Relaxed surfaces of NiCu5 (P-3m1)

Miller indices refer to the conventional cell with roughly a = 2.5 Å, c = 12.3 Å. A slab's termination, or an adsorbate's site, needn't be the most stable one. Unless it was free, the lattice is the bulk crystal's, which may come from another functional.

A (01-12) slab (50 Cu and 10 Ni atoms), relaxed in r2SCAN:
60
Lattice="2.5123 0 0 0 26.1501 0 0 0 22.3677" pbc="T T F"
Cu 0 2.889 7.075
Cu 1.256 5.075 7.06
Cu 0 7.275 7.07
Cu 1.256 9.481 7.089
Cu 0 11.684 7.116
Cu 0 15.964 7.075
Cu 1.256 18.15 7.06
Cu 0 20.35 7.07
Cu 1.256 22.556 7.089
Cu 0 24.759 7.116
Ni 1.256 0.771 7.212
Ni 1.256 13.846 7.212
Cu 1.256 3.593 9.112
Cu 0 5.789 9.101
Cu 1.256 7.99 9.114
Cu 0 10.187 9.14
Cu 1.256 16.668 9.112
Cu 0 18.864 9.101
Cu 1.256 21.065 9.114
Cu 0 23.262 9.14
Ni 0 1.449 9.169
Cu 1.256 12.369 9.178
Ni 0 14.524 9.169
Cu 1.256 25.444 9.178
Cu 0 4.319 11.15
Cu 0 17.394 11.15
Cu 0 0.026 11.218
Ni 1.256 2.172 11.184
Cu 1.256 6.516 11.157
Cu 0 8.71 11.184
Cu 1.256 10.903 11.211
Cu 0 13.101 11.218
Ni 1.256 15.247 11.184
Cu 1.256 19.592 11.157
Cu 0 21.785 11.184
Cu 1.256 23.978 11.211
Ni 0 2.895 13.199
Cu 1.256 5.051 13.19
Cu 0 7.233 13.228
Ni 0 15.97 13.199
Cu 1.256 18.126 13.19
Cu 0 20.308 13.228
Cu 1.256 0.751 13.256
Cu 1.256 9.429 13.254
Cu 0 11.63 13.267
Cu 1.256 13.826 13.256
Cu 1.256 22.504 13.254
Cu 0 24.705 13.267
Ni 1.256 3.573 15.156
Ni 1.256 16.649 15.156
Cu 0 1.456 15.293
Cu 0 5.736 15.252
Cu 1.256 7.938 15.279
Cu 0 10.145 15.298
Cu 1.256 12.345 15.308
Cu 0 14.531 15.293
Cu 0 18.811 15.252
Cu 1.256 21.013 15.279
Cu 0 23.22 15.298
Cu 1.256 25.42 15.308

A (0001) slab (10 Cu and 2 Ni atoms), relaxed in r2SCAN with the first 6 atoms held:
12
Lattice="2.5123 0 0 -1.2562 2.1757 0 0 0 36.7282" pbc="T T F"
Cu 0 1.45 13.187
Cu 1.256 0.725 15.257
Cu 0 0 17.328
Cu 0 1.45 19.4
Cu 1.256 0.725 21.47
Ni 0 0 23.493
Cu 0 1.45 7.102
Cu 1.256 0.725 9.148
Ni 0 0 11.167
Cu 0 1.45 25.516
Cu 1.256 0.725 27.582
Cu 0 0 29.635

A (10-14) slab (60 Cu and 12 Ni atoms), relaxed in r2SCAN:
72
Lattice="2.5123 0 0 0 30.1836 0 0 0 23.0639" pbc="T T F"
Cu 1.256 1.263 7.134
Cu 1.256 6.232 7.111
Cu 1.256 8.777 7.087
Cu 1.256 11.32 7.091
Cu 1.256 13.85 7.111
Cu 1.256 16.355 7.134
Cu 1.256 21.324 7.111
Cu 1.256 23.869 7.087
Cu 1.256 26.412 7.091
Cu 1.256 28.941 7.111
Ni 1.256 3.71 7.219
Ni 1.256 18.801 7.219
Cu 0 7.526 8.829
Cu 0 10.056 8.822
Cu 0 12.586 8.838
Cu 0 22.618 8.829
Cu 0 25.148 8.822
Cu 0 27.678 8.838
Cu 0 0.017 8.87
Ni 0 2.49 8.89
Cu 0 5.01 8.874
Cu 0 15.109 8.87
Ni 0 17.581 8.89
Cu 0 20.101 8.874
Cu 1.256 3.746 10.646
Cu 1.256 6.284 10.647
Cu 1.256 8.798 10.624
Cu 1.256 11.325 10.63
Cu 1.256 13.851 10.645
Cu 1.256 18.838 10.646
Cu 1.256 21.376 10.647
Cu 1.256 23.89 10.624
Cu 1.256 26.417 10.63
Cu 1.256 28.943 10.645
Ni 1.256 1.251 10.659
Ni 1.256 16.342 10.659
Ni 0 0.004 12.404
Cu 0 2.495 12.419
Cu 0 5.022 12.434
Cu 0 7.549 12.44
Cu 0 10.062 12.416
Cu 0 12.6 12.418
Ni 0 15.096 12.404
Cu 0 17.587 12.419
Cu 0 20.113 12.434
Cu 0 22.641 12.44
Cu 0 25.154 12.416
Cu 0 27.692 12.418
Cu 1.256 1.238 14.193
Cu 1.256 3.76 14.226
Cu 1.256 6.291 14.242
Cu 1.256 8.82 14.235
Cu 1.256 11.337 14.19
Ni 1.256 13.857 14.174
Cu 1.256 16.33 14.193
Cu 1.256 18.852 14.226
Cu 1.256 21.382 14.242
Cu 1.256 23.912 14.235
Cu 1.256 26.429 14.19
Ni 1.256 28.949 14.174
Ni 0 12.637 15.844
Ni 0 27.729 15.844
Cu 0 15.084 15.929
Cu 0 30.176 15.929
Cu 0 2.497 15.953
Cu 0 5.026 15.973
Cu 0 7.569 15.977
Cu 0 10.115 15.953
Cu 0 17.589 15.953
Cu 0 20.118 15.973
Cu 0 22.661 15.977
Cu 0 25.206 15.953

A (02-23) slab (50 Cu and 10 Ni atoms), relaxed in r2SCAN with the first 22 atoms held:
60
Lattice="2.5123 0 0 -1.2562 25.5086 0 0 0 24.4854" pbc="T T F"
Cu 0 9.818 10.396
Cu 1.256 12.004 10.567
Ni 0 14.146 10.751
Cu 1.256 16.288 10.934
Cu 0 18.475 11.105
Cu 1.256 20.662 11.277
Cu 0 22.85 11.448
Cu 1.256 25.037 11.619
Ni 1.256 1.67 11.802
Cu 0 3.812 11.986
Cu 1.256 5.999 12.157
Cu 0 8.187 12.328
Cu 1.256 10.374 12.499
Cu 0 12.561 12.671
Ni 1.256 14.703 12.854
Cu 0 16.845 13.037
Cu 1.256 19.031 13.209
Cu 0 21.219 13.38
Cu 1.256 23.407 13.551
Cu 1.256 0.085 13.722
Ni 0 2.227 13.906
Cu 1.256 4.369 14.089
Cu 1.256 19.681 7.155
Cu 0 21.823 7.244
Cu 1.256 23.991 7.436
Ni 1.256 0.623 7.717
Cu 0 2.74 7.78
Cu 1.256 4.907 7.952
Cu 0 7.085 8.125
Cu 1.256 9.276 8.299
Cu 0 11.466 8.474
Ni 1.256 13.621 8.74
Cu 0 15.738 8.824
Cu 1.256 17.897 8.939
Cu 0 20.086 9.19
Cu 1.256 22.298 9.346
Cu 0 24.476 9.538
Ni 0 1.122 9.727
Cu 1.256 3.263 9.879
Cu 0 5.444 10.049
Cu 1.256 7.632 10.217
Cu 0 6.546 14.268
Cu 1.256 8.734 14.44
Cu 0 10.924 14.608
Cu 1.256 13.106 14.776
Ni 0 15.249 14.925
Cu 1.256 17.41 15.114
Cu 0 19.614 15.294
Cu 1.256 21.804 15.55
Cu 0 23.973 15.65
Cu 0 0.624 15.831
Ni 1.256 2.743 15.916
Cu 0 4.896 16.187
Cu 1.256 7.089 16.362
Cu 0 9.278 16.531
Cu 1.256 11.456 16.704
Cu 0 13.621 16.875
Ni 1.256 15.734 16.93
Cu 0 17.857 17.225
Cu 1.256 19.995 17.333

A (02-23) slab (50 Cu and 10 Ni atoms, net moment 0.2 μB), relaxed in r2SCAN with the first 22 atoms held:
60
Lattice="2.5123 0 0 -1.2562 25.5086 0 0 0 24.4851" pbc="T T F"
Cu 0 8.187 10.396
Cu 1.256 10.374 10.567
Cu 0 12.561 10.739
Ni 1.256 14.703 10.922
Cu 0 16.845 11.105
Cu 1.256 19.031 11.277
Cu 0 21.219 11.448
Cu 1.256 23.407 11.619
Cu 1.256 0.085 11.79
Ni 0 2.227 11.974
Cu 1.256 4.369 12.157
Cu 0 6.555 12.328
Cu 1.256 8.743 12.499
Cu 0 10.931 12.67
Cu 1.256 13.118 12.842
Ni 0 15.26 13.025
Cu 1.256 17.401 13.209
Cu 0 19.588 13.38
Cu 1.256 21.776 13.551
Cu 0 23.964 13.722
Cu 0 0.642 13.894
Ni 1.256 2.784 14.077
Cu 1.256 18.049 7.154
Cu 0 20.183 7.243
Cu 1.256 22.348 7.418
Cu 0 24.533 7.602
Ni 0 1.169 7.887
Cu 1.256 3.288 7.95
Cu 0 5.456 8.124
Cu 1.256 7.635 8.301
Cu 0 9.823 8.473
Cu 1.256 12.013 8.643
Ni 0 14.161 8.911
Cu 1.256 16.276 8.928
Cu 0 18.459 9.191
Cu 1.256 20.671 9.344
Cu 0 22.859 9.51
Cu 1.256 25.032 9.707
Ni 1.256 1.678 9.898
Cu 0 3.817 10.05
Cu 1.256 5.998 10.22
Cu 0 4.935 14.243
Cu 1.256 7.108 14.438
Cu 0 9.293 14.611
Cu 1.256 11.478 14.778
Cu 0 13.66 14.946
Ni 1.256 15.805 15.09
Cu 0 17.989 15.271
Cu 1.256 20.18 15.55
Cu 0 22.353 15.649
Cu 1.256 24.526 15.819
Cu 1.256 1.18 16.002
Ni 0 3.303 16.08
Cu 1.256 5.451 16.347
Cu 0 7.64 16.533
Cu 1.256 9.826 16.704
Cu 0 11.998 16.874
Cu 1.256 14.156 17.04
Ni 0 16.261 17.099
Cu 1.256 18.366 17.308

A (01-13) slab (60 Cu and 12 Ni atoms, net moment 0.1 μB), relaxed in r2SCAN:
72
Lattice="2.5123 0 0 0 27.9017 0 0 0 25.6775" pbc="T T F"
Cu 0 22.345 7.14
Cu 1.256 20.218 7.401
Cu 0 6.245 7.467
Cu 1.256 4.133 7.739
Cu 0 18.089 7.734
Ni 0 2.083 8.177
Ni 1.256 16.031 8.174
Cu 0 13.891 8.377
Cu 1.256 27.851 8.377
Cu 0 25.687 8.637
Cu 1.256 11.723 8.665
Cu 0 9.554 8.94
Cu 1.256 23.53 8.909
Cu 1.256 7.405 9.241
Cu 0 21.299 9.314
Cu 1.256 19.115 9.645
Cu 0 5.191 9.654
Ni 1.256 3.064 10.015
Ni 0 17.001 10.012
Cu 0 0.924 10.326
Cu 1.256 14.865 10.324
Cu 0 12.703 10.601
Cu 1.256 26.658 10.59
Cu 1.256 10.531 10.885
Cu 0 24.49 10.878
Cu 0 8.361 11.194
Cu 1.256 22.33 11.206
Cu 1.256 6.201 11.542
Cu 0 20.148 11.543
Ni 0 4.077 11.894
Ni 1.256 18.024 11.898
Cu 1.256 1.949 12.233
Cu 0 15.895 12.231
Cu 1.256 13.717 12.543
Cu 0 27.677 12.545
Cu 0 11.55 12.841
Cu 1.256 25.513 12.836
Cu 1.256 9.386 13.133
Cu 0 23.347 13.135
Cu 0 7.213 13.444
Cu 1.256 21.168 13.447
Ni 1.256 5.085 13.783
Ni 0 19.039 13.779
Cu 0 2.961 14.135
Cu 1.256 16.915 14.134
Cu 1.256 0.801 14.483
Cu 0 14.733 14.472
Cu 1.256 12.574 14.8
Cu 0 26.533 14.793
Cu 0 10.405 15.088
Cu 1.256 24.36 15.076
Cu 1.256 8.238 15.352
Cu 0 22.199 15.354
Ni 0 6.097 15.662
Ni 1.256 20.062 15.665
Cu 1.256 3.971 16.023
Cu 0 17.949 16.032
Cu 0 1.756 16.436
Cu 1.256 15.764 16.364
Cu 1.256 27.51 16.737
Cu 0 13.533 16.769
Cu 1.256 11.376 17.041
Cu 0 25.34 17.013
Cu 0 9.212 17.301
Cu 1.256 23.173 17.301
Ni 1.256 7.078 17.501
Ni 0 21.033 17.504
Cu 0 5.028 17.939
Cu 1.256 18.974 17.943
Cu 1.256 2.916 18.21
Cu 0 16.845 18.276
Cu 1.256 14.719 18.537

A (01-11) slab (50 Cu and 10 Ni atoms), relaxed in r2SCAN:
60
Lattice="2.5123 0 0 0 25.0404 0 0 0 24.8532" pbc="T T F"
Cu 0 19.108 7.176
Cu 0 8.76 7.501
Cu 1.256 21.223 7.493
Cu 1.256 10.87 7.829
Cu 0 23.348 7.873
Ni 1.256 0.4 8.299
Ni 0 12.946 8.291
Cu 0 2.496 8.466
Cu 1.256 15.037 8.478
Cu 1.256 4.642 8.774
Cu 0 17.18 8.762
Cu 0 6.804 9.074
Cu 1.256 19.339 9.247
Cu 1.256 8.97 9.572
Cu 0 21.52 9.641
Cu 0 11.142 9.983
Cu 1.256 23.661 10.018
Ni 0 0.744 10.333
Ni 1.256 13.273 10.328
Cu 1.256 2.867 10.586
Cu 0 15.402 10.599
Cu 0 5.043 10.896
Cu 1.256 17.556 10.966
Cu 1.256 7.196 11.286
Cu 0 19.729 11.392
Cu 0 9.364 11.723
Cu 1.256 21.891 11.801
Cu 1.256 11.534 12.117
Cu 0 24.05 12.147
Ni 1.256 1.134 12.427
Ni 0 13.654 12.427
Cu 0 3.258 12.706
Cu 1.256 15.775 12.736
Cu 1.256 5.418 13.052
Cu 0 17.945 13.131
Cu 0 7.58 13.461
Cu 1.256 20.113 13.567
Cu 1.256 9.753 13.887
Cu 0 22.266 13.957
Cu 0 11.907 14.255
Cu 1.256 24.442 14.267
Ni 0 1.525 14.52
Ni 1.256 14.036 14.525
Cu 1.256 3.648 14.835
Cu 0 16.167 14.87
Cu 0 5.789 15.212
Cu 1.256 18.339 15.281
Cu 1.256 7.97 15.606
Cu 0 20.505 15.779
Cu 0 10.129 16.091
Cu 1.256 22.667 16.08
Cu 1.256 12.272 16.376
Cu 0 24.813 16.387
Ni 1.256 1.869 16.555
Ni 0 14.363 16.562
Cu 0 3.961 16.98
Cu 1.256 16.439 17.025
Cu 1.256 6.086 17.361
Cu 0 18.549 17.353
Cu 0 8.201 17.677

A (20-27) slab (60 Cu and 12 Ni atoms, net moment 0.3 μB), relaxed in r2SCAN with the first 27 atoms held:
72
Lattice="2.5123 0 0 1.2562 28.9835 0 0 0 25.0761" pbc="T T F"
Ni 1.256 26.697 10.602
Cu 1.256 24.213 10.772
Cu 1.256 21.69 10.919
Cu 1.256 19.165 11.064
Cu 1.256 16.641 11.21
Cu 1.256 14.117 11.356
Ni 1.256 11.633 11.527
Cu 1.256 9.15 11.698
Cu 1.256 6.626 11.844
Cu 1.256 4.102 11.99
Cu 1.256 1.577 12.136
Cu 2.512 28.037 12.282
Ni 2.512 25.554 12.453
Cu 2.512 23.07 12.623
Cu 2.512 20.546 12.77
Cu 2.512 18.022 12.915
Cu 2.512 15.497 13.061
Cu 2.512 12.974 13.207
Ni 2.512 10.49 13.378
Cu 2.512 8.006 13.549
Cu 2.512 5.483 13.695
Cu 2.512 2.958 13.841
Cu 2.512 0.434 13.987
Cu 1.256 26.894 14.133
Ni 1.256 24.41 14.304
Cu 1.256 21.926 14.475
Cu 1.256 19.403 14.621
Cu 1.256 23.99 7.242
Cu 1.256 26.505 7.195
Cu 1.256 21.469 7.38
Cu 1.256 18.936 7.526
Cu 1.256 16.398 7.692
Ni 1.256 13.872 7.942
Cu 1.256 11.419 8.017
Cu 1.256 8.917 8.161
Cu 1.256 6.401 8.306
Cu 1.256 3.87 8.452
Cu 1.256 1.334 8.594
Ni 2.512 27.834 8.816
Cu 2.512 25.337 8.929
Cu 2.512 22.83 9.048
Cu 2.512 20.309 9.187
Cu 2.512 17.788 9.338
Cu 2.512 15.271 9.512
Ni 2.512 12.755 9.685
Cu 2.512 10.284 9.833
Cu 2.512 7.771 9.973
Cu 2.512 5.247 10.115
Cu 2.512 2.719 10.257
Cu 2.512 0.208 10.431
Cu 1.256 16.867 14.782
Cu 1.256 14.346 14.931
Cu 1.256 11.837 15.073
Ni 1.256 9.368 15.22
Cu 1.256 6.852 15.392
Cu 1.256 4.337 15.567
Cu 1.256 1.817 15.715
Cu 2.512 28.28 15.857
Cu 2.512 25.772 15.991
Ni 2.512 23.301 16.116
Cu 2.512 18.226 16.437
Cu 2.512 20.715 16.362
Cu 2.512 15.713 16.596
Cu 2.512 13.202 16.745
Cu 2.512 10.703 16.889
Ni 2.512 8.251 16.962
Cu 2.512 5.728 17.214
Cu 2.512 3.193 17.38
Cu 2.512 0.667 17.525
Cu 1.256 27.138 17.67
Ni 1.256 22.22 17.808
Cu 1.256 24.65 17.805

A (0001) slab (10 Cu and 2 Ni atoms), relaxed in r2SCAN with the first 6 atoms held:
12
Lattice="2.5123 0 0 -1.2562 2.1757 0 0 0 36.7293" pbc="T T F"
Cu 1.256 0.725 13.187
Cu 0 0 15.258
Cu 0 1.45 17.33
Cu 1.256 0.725 19.4
Ni 0 0 21.423
Cu 0 1.45 23.447
Cu 1.256 0.725 7.09
Ni 0 0 9.094
Cu 0 1.45 11.117
Cu 1.256 0.725 25.522
Cu 0 0 27.595
Cu 0 1.45 29.652

A (10-12) slab (50 Cu and 10 Ni atoms), relaxed in r2SCAN:
60
Lattice="2.5123 0 0 0 26.1501 0 0 0 25.0616" pbc="T T F"
Cu 0 10.667 7.26
Cu 0 23.742 7.26
Cu 0 8.242 7.806
Cu 0 21.317 7.806
Cu 0 5.836 8.442
Cu 0 18.911 8.442
Ni 1.256 12.304 8.574
Ni 1.256 25.379 8.574
Cu 0 3.423 9.08
Cu 0 16.498 9.08
Cu 1.256 9.897 9.202
Cu 1.256 22.972 9.202
Cu 0 0.999 9.674
Cu 0 14.074 9.674
Cu 1.256 7.495 9.823
Cu 1.256 20.57 9.823
Cu 1.256 5.082 10.457
Ni 0 11.607 10.518
Cu 1.256 18.157 10.457
Ni 0 24.682 10.518
Cu 1.256 2.656 11.091
Cu 1.256 15.731 11.091
Cu 0 9.194 11.244
Cu 0 22.269 11.244
Cu 1.256 0.25 11.765
Cu 1.256 13.325 11.765
Cu 0 6.776 11.894
Cu 0 19.851 11.894
Cu 0 4.365 12.531
Ni 1.256 10.903 12.531
Cu 0 17.44 12.531
Ni 1.256 23.978 12.531
Cu 0 1.955 13.167
Cu 0 15.03 13.167
Cu 1.256 8.48 13.296
Cu 1.256 21.556 13.296
Cu 0 12.611 13.818
Cu 0 25.686 13.818
Cu 1.256 6.075 13.97
Cu 1.256 19.15 13.97
Ni 0 10.199 14.544
Ni 0 23.274 14.544
Cu 1.256 3.648 14.604
Cu 1.256 16.723 14.604
Cu 1.256 1.235 15.239
Cu 1.256 14.31 15.239
Cu 0 7.731 15.387
Cu 0 20.806 15.387
Cu 1.256 11.909 15.859
Cu 1.256 24.984 15.859
Cu 0 5.307 15.981
Cu 0 18.382 15.981
Ni 1.256 9.502 16.488
Ni 1.256 22.577 16.488
Cu 0 2.895 16.62
Cu 0 15.97 16.62
Cu 0 0.488 17.256
Cu 0 13.563 17.256
Cu 0 11.139 17.802
Cu 0 24.214 17.802

A (01-13) slab (60 Cu and 12 Ni atoms), relaxed in r2SCAN with the first 28 atoms held:
72
Lattice="2.5123 0 0 0 27.9017 0 0 0 25.3494" pbc="T T F"
Cu 1.256 9.654 10.588
Cu 0 23.605 10.588
Cu 0 7.484 10.916
Cu 1.256 21.435 10.916
Cu 1.256 5.315 11.244
Cu 0 19.265 11.244
Cu 0 3.146 11.571
Cu 1.256 17.097 11.571
Ni 1.256 1.018 11.877
Ni 0 14.969 11.877
Cu 1.256 12.841 12.183
Cu 0 26.792 12.183
Cu 0 10.672 12.511
Cu 1.256 24.623 12.511
Cu 1.256 8.502 12.839
Cu 0 22.453 12.839
Cu 0 6.333 13.167
Cu 1.256 20.283 13.167
Cu 1.256 4.164 13.494
Cu 0 18.115 13.494
Ni 0 2.036 13.8
Ni 1.256 15.987 13.8
Cu 0 13.859 14.106
Cu 1.256 27.81 14.106
Cu 1.256 11.69 14.434
Cu 0 25.641 14.434
Cu 0 9.52 14.762
Cu 1.256 23.471 14.762
Cu 0 5.373 7.164
Cu 1.256 19.324 7.164
Cu 1.256 3.247 7.412
Cu 0 17.198 7.412
Cu 0 1.113 7.729
Cu 1.256 15.064 7.729
Ni 0 12.994 8.141
Ni 1.256 26.945 8.141
Cu 1.256 10.846 8.351
Cu 0 24.797 8.351
Cu 0 8.682 8.645
Cu 1.256 22.633 8.645
Cu 1.256 6.534 8.947
Cu 0 20.485 8.947
Cu 0 4.31 9.339
Cu 1.256 18.261 9.339
Cu 1.256 2.132 9.648
Cu 0 16.083 9.648
Ni 0 0.011 9.984
Ni 1.256 13.961 9.984
Cu 0 11.817 10.286
Cu 1.256 25.768 10.286
Cu 1.256 7.353 15.094
Cu 0 21.304 15.094
Cu 0 5.19 15.392
Cu 1.256 19.141 15.392
Ni 1.256 3.042 15.691
Ni 0 16.993 15.691
Cu 0 0.906 16.012
Cu 1.256 14.856 16.012
Cu 0 12.644 16.398
Cu 1.256 26.595 16.398
Cu 1.256 10.504 16.702
Cu 0 24.454 16.702
Cu 0 8.343 17.014
Cu 1.256 22.294 17.014
Cu 1.256 6.173 17.327
Cu 0 20.123 17.327
Ni 0 4.022 17.532
Ni 1.256 17.973 17.532
Cu 1.256 1.954 17.941
Cu 0 15.905 17.941
Cu 1.256 13.786 18.188
Cu 0 27.736 18.188

A (10-13) slab (60 Cu and 12 Ni atoms), relaxed in r2SCAN:
72
Lattice="2.5123 0 0 0 27.9017 0 0 0 25.6775" pbc="T T F"
Ni 0 27.797 7.285
Cu 0 25.377 7.444
Cu 1.256 11.499 7.564
Cu 0 22.909 7.73
Cu 1.256 9.01 7.774
Cu 0 20.41 8.024
Cu 1.256 6.517 8.056
Cu 1.256 4.021 8.344
Cu 0 17.893 8.334
Cu 1.256 1.526 8.577
Cu 0 15.374 8.664
Ni 1.256 26.831 9.045
Ni 0 12.926 9.091
Cu 1.256 24.378 9.327
Cu 0 10.452 9.383
Cu 1.256 21.881 9.605
Cu 0 7.965 9.652
Cu 0 5.464 9.933
Cu 1.256 19.375 9.901
Cu 0 2.95 10.216
Cu 1.256 16.874 10.221
Cu 0 0.449 10.539
Cu 1.256 14.4 10.592
Ni 0 25.838 10.939
Ni 1.256 11.92 10.959
Cu 0 23.365 11.244
Cu 1.256 9.438 11.297
Cu 0 20.861 11.539
Cu 1.256 6.933 11.586
Cu 1.256 4.436 11.871
Cu 0 18.367 11.852
Cu 1.256 1.936 12.154
Cu 0 15.894 12.196
Cu 0 13.393 12.518
Cu 1.256 27.328 12.466
Ni 1.256 24.832 12.822
Ni 0 10.913 12.856
Cu 0 8.416 13.211
Cu 1.256 22.352 13.16
Cu 0 5.907 13.524
Cu 1.256 19.85 13.481
Cu 0 3.407 13.806
Cu 1.256 17.377 13.825
Cu 0 0.91 14.091
Cu 1.256 14.883 14.139
Cu 1.256 12.38 14.434
Cu 0 26.307 14.38
Ni 1.256 9.906 14.739
Ni 0 23.825 14.719
Cu 1.256 7.394 15.138
Cu 0 21.345 15.085
Cu 1.256 4.893 15.461
Cu 0 18.871 15.457
Cu 1.256 2.379 15.744
Cu 0 16.369 15.777
Cu 1.256 27.78 16.026
Cu 0 13.864 16.073
Cu 1.256 25.293 16.295
Cu 0 11.366 16.351
Ni 0 8.913 16.632
Ni 1.256 22.818 16.587
Cu 1.256 20.37 17.014
Cu 0 6.317 17.1
Cu 0 3.822 17.333
Cu 1.256 17.852 17.343
Cu 0 1.326 17.621
Cu 1.256 15.335 17.654
Cu 1.256 12.835 17.948
Cu 0 26.735 17.904
Cu 0 24.246 18.113
Cu 1.256 10.367 18.234
Ni 1.256 7.947 18.394

A (10-13) slab (60 Cu and 12 Ni atoms), relaxed in r2SCAN with the first 28 atoms held:
72
Lattice="2.5123 0 0 0 27.9017 0 0 0 25.3423" pbc="T T F"
Ni 0 8.861 10.581
Ni 1.256 22.812 10.581
Cu 0 6.394 10.916
Cu 1.256 20.345 10.916
Cu 0 3.886 11.229
Cu 1.256 17.837 11.229
Cu 0 1.377 11.542
Cu 1.256 15.327 11.542
Cu 1.256 12.818 11.855
Cu 0 26.769 11.855
Cu 1.256 10.31 12.168
Cu 0 24.261 12.168
Ni 1.256 7.843 12.504
Ni 0 21.794 12.504
Cu 1.256 5.376 12.839
Cu 0 19.327 12.839
Cu 1.256 2.868 13.152
Cu 0 16.819 13.152
Cu 1.256 0.359 13.465
Cu 0 14.309 13.465
Cu 0 11.8 13.778
Cu 1.256 25.751 13.778
Cu 0 9.292 14.091
Cu 1.256 23.243 14.091
Ni 0 6.825 14.426
Ni 1.256 20.776 14.426
Cu 0 4.358 14.762
Cu 1.256 18.309 14.762
Cu 0 8.444 7.194
Cu 1.256 22.394 7.194
Cu 0 5.938 7.408
Cu 1.256 19.889 7.408
Cu 0 3.432 7.712
Cu 1.256 17.383 7.712
Cu 0 0.914 8.025
Cu 1.256 14.865 8.025
Cu 1.256 12.342 8.337
Cu 0 26.293 8.337
Ni 1.256 9.878 8.722
Ni 0 23.829 8.722
Cu 1.256 7.393 9.002
Cu 0 21.344 9.002
Cu 1.256 4.899 9.287
Cu 0 18.85 9.287
Cu 1.256 2.393 9.593
Cu 0 16.344 9.593
Cu 0 13.833 9.904
Cu 1.256 27.783 9.904
Cu 0 11.338 10.245
Cu 1.256 25.289 10.245
Cu 0 1.857 15.099
Cu 1.256 15.808 15.099
Cu 1.256 13.289 15.407
Cu 0 27.24 15.407
Cu 1.256 10.783 15.719
Cu 0 24.734 15.719
Cu 1.256 8.293 16.021
Cu 0 22.244 16.021
Ni 1.256 5.838 16.311
Ni 0 19.789 16.311
Cu 1.256 3.282 16.737
Cu 0 17.233 16.737
Cu 1.256 0.796 16.981
Cu 0 14.747 16.981
Cu 0 12.256 17.293
Cu 1.256 26.207 17.293
Cu 0 9.766 17.606
Cu 1.256 23.717 17.606
Cu 0 7.298 17.906
Cu 1.256 21.249 17.906
Ni 0 4.878 18.078
Ni 1.256 18.829 18.078

A (01-11) slab (50 Cu and 10 Ni atoms), relaxed in r2SCAN with the first 24 atoms held:
60
Lattice="2.5123 0 0 0 25.0404 0 0 0 24.4989" pbc="T T F"
Ni 1.256 0.378 10.284
Ni 0 12.898 10.284
Cu 0 2.497 10.647
Cu 1.256 15.017 10.647
Cu 1.256 4.662 11.001
Cu 0 17.182 11.001
Cu 0 6.827 11.355
Cu 1.256 19.347 11.355
Cu 1.256 8.993 11.71
Cu 0 21.513 11.71
Cu 0 11.158 12.064
Cu 1.256 23.678 12.064
Ni 0 0.756 12.427
Ni 1.256 13.276 12.427
Cu 1.256 2.875 12.789
Cu 0 15.395 12.789
Cu 0 5.04 13.144
Cu 1.256 17.56 13.144
Cu 1.256 7.205 13.498
Cu 0 19.726 13.498
Cu 0 9.371 13.852
Cu 1.256 21.891 13.852
Cu 1.256 11.536 14.207
Cu 0 24.056 14.207
Cu 0 6.178 7.163
Cu 1.256 18.699 7.163
Cu 1.256 8.303 7.433
Cu 0 20.823 7.433
Cu 0 10.444 7.804
Cu 1.256 22.964 7.804
Ni 0 0.03 8.246
Ni 1.256 12.551 8.246
Cu 1.256 2.13 8.498
Cu 0 14.65 8.498
Cu 0 4.267 8.796
Cu 1.256 16.787 8.796
Cu 1.256 6.425 9.228
Cu 0 18.945 9.228
Cu 0 8.612 9.569
Cu 1.256 21.133 9.569
Cu 1.256 10.766 9.941
Cu 0 23.286 9.941
Ni 1.256 1.136 14.536
Ni 0 13.656 14.536
Cu 0 3.272 14.906
Cu 1.256 15.792 14.906
Cu 1.256 5.448 15.271
Cu 0 17.968 15.271
Cu 0 7.606 15.707
Cu 1.256 20.126 15.707
Cu 1.256 9.753 15.99
Cu 0 22.274 15.99
Cu 0 11.886 16.345
Cu 1.256 24.406 16.345
Ni 0 1.461 16.576
Ni 1.256 13.981 16.576
Cu 1.256 3.547 17.049
Cu 0 16.068 17.049
Cu 0 5.668 17.336
Cu 1.256 18.188 17.336

A (10-10) slab (50 Cu and 10 Ni atoms), relaxed in r2SCAN with the first 24 atoms held:
60
Lattice="2.5123 0 0 0 24.6594 0 0 0 25.0187" pbc="T T F"
Ni 0 0 10.696
Cu 0 6.165 10.696
Ni 0 12.33 10.696
Cu 0 18.495 10.696
Cu 1.256 2.024 11.421
Cu 1.256 8.236 11.421
Cu 1.256 14.353 11.421
Cu 1.256 20.566 11.421
Cu 0 4.094 12.147
Cu 0 10.306 12.147
Cu 0 16.423 12.147
Cu 0 22.636 12.147
Ni 1.256 0 12.872
Cu 1.256 6.165 12.872
Ni 1.256 12.33 12.872
Cu 1.256 18.495 12.872
Cu 0 2.024 13.597
Cu 0 8.236 13.597
Cu 0 14.353 13.597
Cu 0 20.566 13.597
Cu 1.256 4.094 14.322
Cu 1.256 10.306 14.322
Cu 1.256 16.423 14.322
Cu 1.256 22.636 14.322
Cu 1.256 8.33 7.175
Cu 1.256 20.66 7.175
Cu 0 10.362 7.823
Cu 0 22.691 7.823
Cu 0 4.127 7.875
Cu 0 16.457 7.875
Cu 1.256 6.173 8.448
Cu 1.256 18.503 8.448
Ni 1.256 -0.001 8.632
Ni 1.256 12.329 8.632
Cu 0 2.028 9.184
Cu 0 14.358 9.184
Cu 0 8.205 9.255
Cu 0 20.535 9.255
Cu 1.256 4.081 9.969
Cu 1.256 10.283 9.99
Cu 1.256 16.411 9.969
Cu 1.256 22.612 9.99
Ni 0 0.01 15.011
Cu 0 6.179 15.05
Ni 0 12.339 15.011
Cu 0 18.508 15.05
Cu 1.256 2.067 15.741
Cu 1.256 14.397 15.741
Cu 1.256 8.24 15.824
Cu 1.256 20.569 15.824
Cu 0 10.278 16.485
Cu 0 22.608 16.485
Cu 0 4.093 16.572
Cu 0 16.423 16.572
Cu 1.256 6.143 17.144
Ni 1.256 12.286 17.077
Cu 1.256 18.473 17.144
Ni 1.256 24.616 17.077
Cu 0 1.929 17.817
Cu 0 14.258 17.817
